Relaxed surfaces of SiClP (R3m)

Miller indices refer to the conventional cell with roughly a = 3.5 Å, c = 18.8 Å. A slab's termination, or an adsorbate's site, needn't be the most stable one. Unless it was free, the lattice is the bulk crystal's, which may come from another functional.

A (0001) slab (3 Cl, 3 P and 3 Si atoms), relaxed in r2SCAN+rVV10 with the first 3 atoms held:
9
Lattice="3.5359 0 0 -1.7679 3.0622 0 0 0 29.2281" pbc="T T F"
P 0 2.041 13.108
Si 0 0 14.075
Cl 0 0 16.12
P 0 0 6.853
Si 1.768 1.021 7.816
Cl 1.768 1.021 9.861
P 1.768 1.021 19.372
Si 0 2.041 20.337
Cl 0 2.041 22.38

A (11-20) slab (10 Cl, 10 P and 10 Si atoms), relaxed in r2SCAN+rVV10 with the first 12 atoms held:
30
Lattice="6.1243 0 0 2.0414 6.2481 0 0 0 29.6315" pbc="T T F"
Cl 3.062 2.038 12.164
P 7.145 5.274 12.164
Si 5.104 6.241 12.164
Cl 6.124 2.038 13.932
P 4.083 5.274 13.932
Si 2.041 6.241 13.932
Cl 3.062 2.038 15.7
P 7.145 5.274 15.7
Si 5.104 6.241 15.7
Cl 6.124 2.038 17.468
P 4.083 5.274 17.468
Si 2.041 6.241 17.468
Cl 7.302 4.916 5.313
P 4.245 5.561 6.588
Si 2.211 5.421 6.992
Cl 3.198 2.002 8.545
Si 5.044 6.198 8.545
P 7.058 5.135 8.752
Cl 6.147 1.986 10.272
P 4.1 5.264 10.383
Si 2.058 6.193 10.394
P 7.162 5.264 19.249
Si 5.12 6.193 19.238
Cl 3.085 1.986 19.359
P 3.996 5.135 20.88
Cl 6.26 2.002 21.086
Si 8.106 6.198 21.086
Si 5.273 5.421 22.639
P 7.307 5.561 23.043
Cl 4.24 4.916 24.318

A (1 0 -1 10) slab (10 Cl, 10 P and 10 Si atoms), relaxed in r2SCAN+rVV10 with the first 15 atoms held:
30
Lattice="3.5359 0 0 0 11.9677 0 0 0 29.6113" pbc="T T F"
P 0 2.974 11.56
Cl 1.768 8.899 11.656
Si 0 5.22 11.802
P 1.768 5.586 13.159
Cl 0 11.511 13.255
Si 1.768 7.832 13.4
P 0 8.197 14.758
Cl 1.768 2.155 14.853
Si 0 10.443 14.999
P 1.768 10.809 16.357
Cl 0 4.767 16.452
Si 1.768 1.087 16.598
P 0 1.453 17.955
Cl 1.768 7.378 18.051
Si 0 3.699 18.196
Cl 0 1.037 6.793
Si 1.768 8.503 7.775
P 0 9.805 8.117
Cl 1.768 3.687 8.458
Si 0 0.023 8.572
P 1.768 0.376 9.927
Cl 0 6.288 10.056
Si 1.768 2.614 10.198
P 1.768 4.061 19.553
Cl 0 10.106 19.679
Si 1.768 6.303 19.789
P 0 6.68 21.138
Si 0 8.922 21.342
Cl 1.768 11.394 22.639
P 1.768 9.325 22.714

A (01-18) slab (18 Cl, 18 P and 18 Si atoms), relaxed in r2SCAN+rVV10 with the first 24 atoms held:
54
Lattice="3.5359 0 0 0 20.5639 0 0 0 30.4672" pbc="T T F"
Cl 1.768 4.225 12.442
Cl 1.768 14.507 12.442
P 1.768 9.434 12.531
P 1.768 19.716 12.531
Si 0 0.55 12.679
Si 0 10.832 12.679
Cl 0 1.793 14.303
Cl 0 12.075 14.303
P 0 7.002 14.392
P 0 17.284 14.392
Si 1.768 8.4 14.54
Si 1.768 18.682 14.54
Cl 1.768 9.643 16.164
Cl 1.768 19.925 16.164
P 1.768 4.57 16.253
P 1.768 14.852 16.253
Si 0 5.968 16.401
Si 0 16.25 16.401
Cl 0 7.211 18.025
Cl 0 17.493 18.025
P 0 2.138 18.114
P 0 12.42 18.114
Si 1.768 3.536 18.261
Si 1.768 13.818 18.261
Cl 0 19.358 5.621
P 0 6.387 6.891
P 0 16.705 6.934
Si 1.768 18.161 6.987
Si 1.768 7.709 7.109
Cl 1.768 9.199 8.507
Cl 1.768 19.513 8.502
P 1.768 4.007 8.816
P 1.768 14.283 8.809
Si 0 5.403 8.946
Si 0 15.681 8.941
Cl 0 6.728 10.498
Cl 0 16.975 10.526
P 0 1.582 10.67
P 0 11.866 10.672
Si 1.768 2.973 10.828
Si 1.768 13.262 10.824
P 1.768 20.191 19.759
Cl 1.768 4.731 19.915
P 1.768 9.98 19.922
Cl 1.768 15.072 19.881
Si 0 0.992 20.05
Si 0 11.354 20.118
Si 1.768 18.959 21.608
Cl 0 2.056 21.795
P 0 7.384 21.825
Si 1.768 8.774 21.841
Cl 0 12.576 21.755
P 0 18.124 22.526
Cl 1.768 9.907 23.563
